Relaxed structures from a DFT study of Si on In's site at the P core of the 30° Shockley partial in InP (F-43m)

They can include metastable forms and reference structures, such as a clean host or a free molecule. Learned potentials proposed many of the starting structures, and made any amorphous part.

The defect in the dipole's cell (In287P288Si, net moment 1 μB), relaxed in r2SCAN:
576
Lattice="22.3452 -20.4671 0.9988 21.172 20.4671 -0.9253 0 0 16.707" pbc="T T T"
P 13.009 9.786 -0.409
In 27.571 7.252 -0.256
P 27.564 9.825 -0.256
In 15.437 10.631 -0.277
In 29.972 10.682 -0.343
P 17.893 6.379 -0.232
P 25.164 6.395 -0.197
In 20.311 7.224 -0.194
P 20.292 9.782 -0.207
In 22.705 10.632 -0.201
P 15.472 13.193 -0.249
P 22.723 13.19 -0.158
In 17.897 14.044 -0.17
In 25.129 14.049 -0.192
In 25.226 3.833 -0.138
P 17.967 16.602 -0.072
P 25.148 16.601 -0.102
In 15.791 0.403 0.018
In 22.942 0.42 0.018
In 20.39 17.471 -0.049
P 13.441 -0.501 0.072
In 27.995 -2.982 0.231
In 13.501 -3.05 0.277
P 32.976 -3.742 0.367
Si 11.164 -6.463 0.504
In 32.95 -6.323 0.482
P 11.167 -4.205 0.501
P 8.98 -7.192 0.611
In 6.361 -2.966 0.762
In 35.416 -2.926 0.851
P 6.462 -0.421 0.942
In 4.114 0.455 1.012
P 42.959 -0.438 1.109
In 40.566 0.426 1.174
P 35.619 -0.392 1.284
P 4.416 2.998 1.254
In 6.879 3.795 1.319
P 6.93 6.364 1.424
In 35.925 3.889 1.523
P 35.968 6.445 1.564
In 9.364 7.194 1.609
P 11.88 2.891 1.714
P 33.52 3.129 1.691
In 31.145 7.28 1.703
P 31.127 9.833 1.739
In 11.796 10.669 1.66
P 9.927 -0.699 1.753
In 14.284 3.807 1.835
P 14.242 6.37 1.757
P 28.762 6.39 1.827
In 16.665 7.222 1.845
P 16.657 9.783 1.821
In 26.325 10.631 1.838
P 19.181 2.976 1.946
In 28.825 3.826 1.886
P 21.529 6.379 1.9
In 23.94 7.226 1.89
P 23.918 9.784 1.881
In 19.077 10.633 1.879
P 19.102 13.192 1.921
P 26.364 13.185 1.859
In 21.518 14.047 1.937
P 31.263 -0.454 1.976
P 26.427 2.971 1.954
In 21.594 3.822 1.963
P 21.57 16.605 2.036
In 23.98 17.476 2.009
P 24.174 -0.442 2.103
In 12.188 0.361 2.121
In 19.333 0.427 2.119
In 26.575 0.415 2.067
P 16.931 -0.425 2.163
P 19.529 -17.48 2.303
In 21.938 -16.619 2.256
P 22.007 -14.06 2.339
In 24.425 -13.212 2.344
In 21.989 -6.392 2.337
P 21.924 -3.837 2.255
In 17.088 -2.972 2.285
In 24.339 -2.993 2.264
In 33.507 0.661 2.333
In 17.202 -13.194 2.4
P 24.445 -10.652 2.372
P 17.203 -10.638 2.429
In 19.613 -9.793 2.375
In 26.869 -9.812 2.416
P 26.854 -7.252 2.382
P 12.236 -7.185 2.397
P 19.573 -7.237 2.354
In 14.712 -6.375 2.394
P 14.684 -3.831 2.391
P 29.231 -3.841 2.353
In 31.652 -2.953 2.392
In 12.345 -9.786 2.514
In 29.278 -6.399 2.457
In 9.944 -3.11 2.541
P 31.73 -10.693 2.557
P 34.165 -7.22 2.598
In 7.594 -6.413 2.719
In 36.6 -6.398 2.827
P 7.544 -3.886 2.805
P 36.659 -3.838 2.922
In 39.106 -3.006 3.022
In 7.904 0.361 2.967
P 2.976 -0.434 3.108
P 39.368 -0.455 3.244
In 0.588 0.437 3.167
In 36.977 0.377 3.355
P 8.128 2.911 3.409
P 37.096 2.964 3.576
In 34.76 7.305 3.65
In 10.579 3.714 3.736
P 10.587 6.303 3.722
In 32.379 3.988 3.805
P 32.343 6.521 3.795
In 13.001 7.208 3.826
P 13.009 9.784 3.768
In 29.919 10.644 3.844
P 17.89 6.376 3.946
In 27.553 7.23 3.919
P 27.521 9.786 3.921
In 15.434 10.636 3.899
P 15.461 13.201 3.928
P 15.525 2.97 3.961
P 30.035 2.969 3.961
In 17.95 3.818 4.02
In 25.215 3.818 4.035
P 25.149 6.376 3.977
In 20.309 7.223 3.983
P 20.294 9.782 3.967
In 22.708 10.635 3.973
P 22.74 13.193 4.008
In 17.887 14.044 4.011
In 25.155 14.051 3.968
In 30.122 0.387 4.103
P 22.812 2.968 4.058
P 17.945 16.603 4.118
P 25.181 16.608 4.072
In 20.366 17.468 4.132
P 27.732 -0.453 4.192
P 20.575 -0.439 4.192
In 15.662 0.425 4.225
In 22.97 0.416 4.18
P 23.131 -17.472 4.343
In 25.556 -16.614 4.345
In 20.711 -2.99 4.335
P 13.232 -0.433 4.345
In 18.317 -16.627 4.4
P 25.63 -14.056 4.437
In 20.797 -13.209 4.433
P 23.201 -7.244 4.432
In 18.338 -6.391 4.427
P 18.304 -3.839 4.364
P 25.562 -3.849 4.372
In 27.982 -2.996 4.415
P 18.387 -14.062 4.477
In 28.061 -13.22 4.499
P 28.093 -10.654 4.516
P 20.81 -10.648 4.463
In 15.99 -9.79 4.516
In 23.227 -9.802 4.457
P 15.915 -7.238 4.478
In 25.624 -6.405 4.459
P 32.99 -3.73 4.541
In 13.478 -2.972 4.478
P 13.573 -10.603 4.587
In 30.521 -9.802 4.625
P 30.533 -7.226 4.565
In 11.101 -6.358 4.643
In 32.954 -6.315 4.657
P 11.076 -3.796 4.712
P 8.738 -7.273 4.805
In 6.416 -2.998 4.941
In 35.456 -2.968 5.022
P 6.662 -0.445 5.08
In 33.592 0.656 5.131
In 4.248 0.432 5.172
P 42.882 -0.439 5.3
In 40.492 0.431 5.378
P 4.438 2.987 5.425
P 35.838 -0.468 5.488
In 6.883 3.814 5.475
P 6.932 6.378 5.592
In 35.946 3.914 5.673
P 35.963 6.47 5.73
In 9.366 7.201 5.779
In 11.797 10.673 5.835
P 11.838 2.888 5.916
P 33.563 3.109 5.862
P 14.231 6.359 5.939
In 31.135 7.29 5.904
P 31.127 9.833 5.918
In 14.27 3.793 6.024
In 28.812 3.825 6.029
P 28.754 6.385 6
In 16.658 7.216 6.021
P 16.654 9.778 5.994
In 26.309 10.618 6.019
P 19.191 2.976 6.12
P 26.416 2.966 6.127
In 21.602 3.821 6.139
P 21.527 6.376 6.076
In 23.938 7.219 6.065
P 23.904 9.775 6.06
In 19.075 10.627 6.053
P 19.107 13.187 6.09
P 26.306 13.171 6.062
In 21.524 14.044 6.104
P 31.468 -0.382 6.179
P 21.571 16.602 6.201
In 23.978 17.477 6.172
P 16.977 -0.435 6.267
P 24.147 -0.45 6.291
In 19.369 0.427 6.258
In 26.537 0.411 6.266
In 21.922 -16.614 6.435
P 21.918 -3.841 6.437
In 17.105 -2.983 6.447
In 24.333 -3 6.444
P 19.51 -17.476 6.482
P 21.998 -14.055 6.518
In 24.416 -13.201 6.522
P 24.443 -10.642 6.55
P 19.551 -7.233 6.524
In 21.973 -6.396 6.51
P 14.716 -3.857 6.526
P 29.257 -3.817 6.526
In 12.092 0.399 6.527
In 17.2 -13.182 6.573
P 17.189 -10.626 6.603
In 19.602 -9.789 6.552
In 26.869 -9.802 6.595
P 26.86 -7.24 6.56
In 14.751 -6.407 6.599
In 29.287 -6.381 6.633
In 31.68 -2.908 6.567
P 31.731 -10.688 6.732
In 12.37 -9.825 6.705
P 12.355 -7.28 6.674
P 34.165 -7.219 6.775
In 7.53 -6.451 6.916
In 9.925 -3.103 6.924
In 36.6 -6.402 7.017
P 7.53 -3.911 7.016
P 36.646 -3.843 7.129
In 39.084 -2.988 7.212
P 2.979 -0.43 7.225
In 0.591 0.438 7.299
In 7.664 0.441 7.271
P 39.303 -0.434 7.467
In 36.912 0.469 7.608
P 8.089 2.961 7.594
P 9.928 -0.631 7.739
P 37.088 3.03 7.764
In 34.756 7.284 7.844
In 10.562 3.741 7.938
P 10.577 6.322 7.902
P 13.01 9.79 7.945
In 32.362 3.899 7.954
P 32.35 6.454 7.963
In 12.998 7.216 8.005
In 29.905 10.636 8.015
P 15.558 2.978 8.133
P 29.996 2.997 8.128
P 17.897 6.389 8.122
In 27.547 7.213 8.098
P 20.288 9.784 8.146
P 27.513 9.77 8.098
In 15.439 10.632 8.077
P 15.476 13.194 8.105
In 30.174 0.448 8.209
P 22.813 2.966 8.239
In 17.97 3.837 8.191
In 25.218 3.815 8.215
P 25.142 6.371 8.156
In 20.315 7.228 8.159
In 22.7 10.629 8.152
P 22.708 13.185 8.195
In 17.903 14.044 8.184
In 25.111 14.037 8.162
P 27.78 -0.439 8.34
P 17.963 16.602 8.281
P 25.134 16.59 8.251
In 20.386 17.469 8.308
P 13.524 -0.48 8.449
P 20.547 -0.434 8.378
In 15.862 0.445 8.367
In 22.948 0.412 8.368
P 23.133 -17.472 8.51
In 25.558 -16.612 8.509
P 18.299 -3.835 8.547
P 25.57 -3.842 8.547
In 20.705 -2.985 8.515
In 18.324 -16.61 8.586
P 25.63 -14.055 8.606
In 20.794 -13.2 8.613
P 20.805 -10.64 8.64
In 23.224 -9.797 8.635
P 23.194 -7.239 8.608
In 18.354 -6.389 8.623
In 25.62 -6.4 8.634
In 13.554 -3.028 8.634
In 27.992 -2.985 8.584
P 18.382 -14.047 8.657
In 28.062 -13.223 8.674
P 28.092 -10.657 8.692
In 15.98 -9.793 8.704
P 15.944 -7.239 8.696
P 30.529 -7.228 8.742
P 32.975 -3.74 8.721
P 13.569 -10.625 8.804
In 30.519 -9.803 8.801
In 11.18 -6.564 8.843
In 32.951 -6.321 8.835
P 11.235 -4.053 8.849
P 8.746 -7.291 8.978
In 6.349 -3.003 9.111
In 35.416 -2.924 9.203
P 6.393 -0.446 9.273
In 4.058 0.468 9.371
P 42.947 -0.44 9.472
In 40.557 0.429 9.53
P 35.619 -0.39 9.636
P 4.408 3.004 9.608
In 6.864 3.829 9.674
P 6.924 6.387 9.78
In 35.92 3.906 9.882
P 35.954 6.464 9.931
P 9.984 -0.64 9.988
P 33.519 3.131 10.045
In 9.363 7.206 9.966
In 11.798 10.673 10.015
P 11.897 2.925 10.063
P 14.249 6.385 10.112
In 31.141 7.279 10.056
P 31.13 9.826 10.084
In 14.307 3.827 10.191
In 28.824 3.819 10.241
P 28.76 6.381 10.18
In 16.673 7.231 10.202
In 23.937 7.223 10.245
P 16.66 9.79 10.176
P 23.907 9.78 10.237
In 19.081 10.636 10.236
In 26.312 10.626 10.192
P 26.317 13.181 10.236
P 31.263 -0.453 10.331
P 19.189 2.978 10.299
P 26.425 2.966 10.309
In 21.599 3.823 10.317
P 21.527 6.379 10.254
P 19.108 13.195 10.279
In 21.526 14.046 10.302
In 26.573 0.411 10.422
P 21.569 16.603 10.391
In 23.978 17.47 10.366
P 16.971 -0.428 10.505
P 24.173 -0.445 10.459
In 12.261 0.412 10.454
In 19.363 0.429 10.469
In 21.933 -16.616 10.61
P 21.923 -3.838 10.612
In 17.11 -2.977 10.637
In 24.339 -2.996 10.62
P 19.524 -17.477 10.655
P 22.002 -14.057 10.691
In 24.42 -13.209 10.7
P 24.441 -10.649 10.724
In 19.6 -9.789 10.733
P 19.555 -7.234 10.721
P 26.85 -7.25 10.734
In 21.976 -6.393 10.694
P 14.72 -3.854 10.74
P 29.23 -3.84 10.707
In 31.651 -2.952 10.746
In 33.507 0.662 10.687
In 17.192 -13.184 10.759
P 17.187 -10.628 10.79
In 26.866 -9.81 10.772
In 14.746 -6.405 10.801
In 29.275 -6.398 10.81
In 9.969 -3.102 10.829
P 31.73 -10.684 10.911
In 12.37 -9.819 10.926
P 12.353 -7.272 10.996
P 34.167 -7.217 10.951
In 7.539 -6.43 11.069
P 7.568 -3.885 11.145
In 36.603 -6.397 11.18
In 7.838 0.422 11.196
P 36.659 -3.837 11.275
In 39.106 -3.006 11.377
P 2.966 -0.439 11.474
In 0.58 0.437 11.527
P 39.366 -0.456 11.602
In 36.976 0.377 11.709
P 8.145 2.927 11.742
P 37.095 2.965 11.926
In 34.759 7.308 12.041
In 10.606 3.727 12.101
P 10.588 6.312 12.074
P 13.011 9.789 12.123
In 32.379 3.987 12.16
P 32.342 6.519 12.15
In 13.005 7.214 12.184
In 29.918 10.648 12.176
P 15.538 2.976 12.314
P 30.034 2.97 12.318
P 17.896 6.381 12.301
P 25.15 6.377 12.331
In 20.314 7.228 12.339
In 27.553 7.231 12.268
P 20.298 9.787 12.325
P 27.522 9.788 12.272
In 15.435 10.64 12.255
In 22.712 10.639 12.332
P 15.463 13.203 12.282
P 22.813 2.969 12.414
In 17.96 3.824 12.373
In 25.215 3.82 12.389
P 22.748 13.198 12.38
In 17.889 14.045 12.367
In 25.165 14.055 12.355
P 25.196 16.614 12.425
P 27.731 -0.452 12.549
In 22.972 0.417 12.538
In 30.121 0.387 12.459
P 17.948 16.603 12.472
In 20.369 17.468 12.49
P 13.289 -0.44 12.638
P 20.577 -0.437 12.555
In 15.702 0.431 12.554
P 23.13 -17.472 12.695
In 25.554 -16.613 12.704
P 18.309 -3.839 12.728
P 25.561 -3.848 12.728
In 20.714 -2.989 12.694
In 18.316 -16.626 12.754
P 18.386 -14.062 12.829
P 25.629 -14.055 12.791
In 20.796 -13.208 12.787
P 20.809 -10.647 12.815
In 23.226 -9.801 12.811
P 23.201 -7.243 12.785
In 18.341 -6.391 12.816
In 25.624 -6.404 12.813
In 13.489 -2.982 12.796
In 27.982 -2.996 12.77
In 28.059 -13.218 12.864
P 28.092 -10.653 12.872
In 15.988 -9.788 12.891
P 15.919 -7.237 12.908
P 30.532 -7.225 12.918
P 32.989 -3.73 12.895
P 13.572 -10.599 13.021
In 30.521 -9.8 12.981
In 32.954 -6.314 13.01
P 11.084 -3.794 13.022
P 8.737 -7.268 13.148
In 11.104 -6.356 13.068
In 6.434 -2.989 13.27
In 35.456 -2.969 13.375
P 6.724 -0.438 13.376
In 4.29 0.428 13.507
In 33.591 0.654 13.486
P 42.885 -0.44 13.661
In 40.495 0.429 13.735
P 35.837 -0.469 13.841
P 4.449 2.983 13.773
In 6.899 3.794 13.84
P 6.939 6.363 13.945
In 35.95 3.898 14.031
P 35.976 6.451 14.095
In 9.37 7.197 14.138
P 33.564 3.107 14.217
In 11.797 10.672 14.19
P 11.856 2.882 14.256
P 14.237 6.359 14.292
In 31.138 7.288 14.256
P 16.656 9.781 14.349
P 31.122 9.837 14.259
In 14.274 3.791 14.378
In 28.812 3.831 14.384
P 21.533 6.38 14.431
P 28.756 6.394 14.354
In 16.66 7.219 14.376
In 23.944 7.226 14.421
P 23.919 9.784 14.417
In 19.078 10.63 14.41
In 26.326 10.629 14.373
P 19.108 13.189 14.448
P 26.367 13.182 14.441
P 31.468 -0.383 14.534
P 19.19 2.977 14.476
P 26.417 2.972 14.482
In 21.602 3.823 14.495
In 21.524 14.048 14.466
In 23.992 17.483 14.525
P 16.963 -0.434 14.628
In 19.357 0.426 14.618
In 26.537 0.416 14.623
P 21.582 16.606 14.555
P 24.147 -0.445 14.651
In 12.036 0.348 14.75
P 19.512 -17.478 14.833
In 21.924 -16.616 14.79
P 21.92 -3.838 14.797
In 17.095 -2.981 14.801
In 24.335 -2.995 14.802
P 22.001 -14.057 14.869
In 17.209 -13.19 14.931
In 24.418 -13.202 14.878
P 24.446 -10.643 14.902
In 19.613 -9.792 14.91
P 19.573 -7.236 14.891
P 26.864 -7.24 14.913
In 21.989 -6.392 14.87
P 14.693 -3.846 14.879
P 29.258 -3.818 14.88
In 31.681 -2.909 14.922
P 17.203 -10.634 14.963
In 26.872 -9.803 14.952
In 14.712 -6.383 15.009
In 29.29 -6.382 14.987
P 31.731 -10.692 15.086
In 12.342 -9.782 15.121
P 34.163 -7.219 15.128
In 9.928 -3.108 15.215
P 12.229 -7.185 15.285
In 7.596 -6.42 15.266
In 36.598 -6.401 15.371
P 7.529 -3.892 15.366
P 36.647 -3.843 15.482
In 39.086 -2.991 15.565
P 3.017 -0.425 15.568
In 0.62 0.436 15.648
In 7.755 0.382 15.603
P 39.307 -0.438 15.822
P 8.109 2.924 15.944
P 10.018 -0.684 15.971
In 36.916 0.457 15.962
P 37.096 3.015 16.117
In 34.761 7.271 16.196
In 10.573 3.718 16.283
In 32.364 3.899 16.308
P 10.582 6.306 16.254
P 32.352 6.457 16.316
In 12.997 7.211 16.357
P 15.54 2.951 16.489
P 29.997 3 16.481
In 17.951 3.822 16.546
In 30.176 0.451 16.563
P 22.819 2.976 16.594
P 20.537 -0.428 16.739
P 27.782 -0.436 16.693
P 23.142 -17.473 16.862
In 18.33 -16.619 16.94
In 25.569 -16.619 16.863
P 18.288 -3.828 16.904
P 25.574 -3.84 16.901
In 20.699 -2.979 16.871
P 18.393 -14.057 17.01
P 25.636 -14.06 16.958
In 20.802 -13.206 16.967
In 28.07 -13.235 17.029
P 28.094 -10.666 17.045
P 20.818 -10.646 16.993
In 23.234 -9.798 16.989
P 23.209 -7.24 16.962
In 18.367 -6.381 16.976
In 25.631 -6.398 16.989
In 15.996 -9.799 17.058
P 15.956 -7.242 17.05
P 30.529 -7.232 17.096
P 13.586 -10.634 17.157
In 30.52 -9.807 17.155
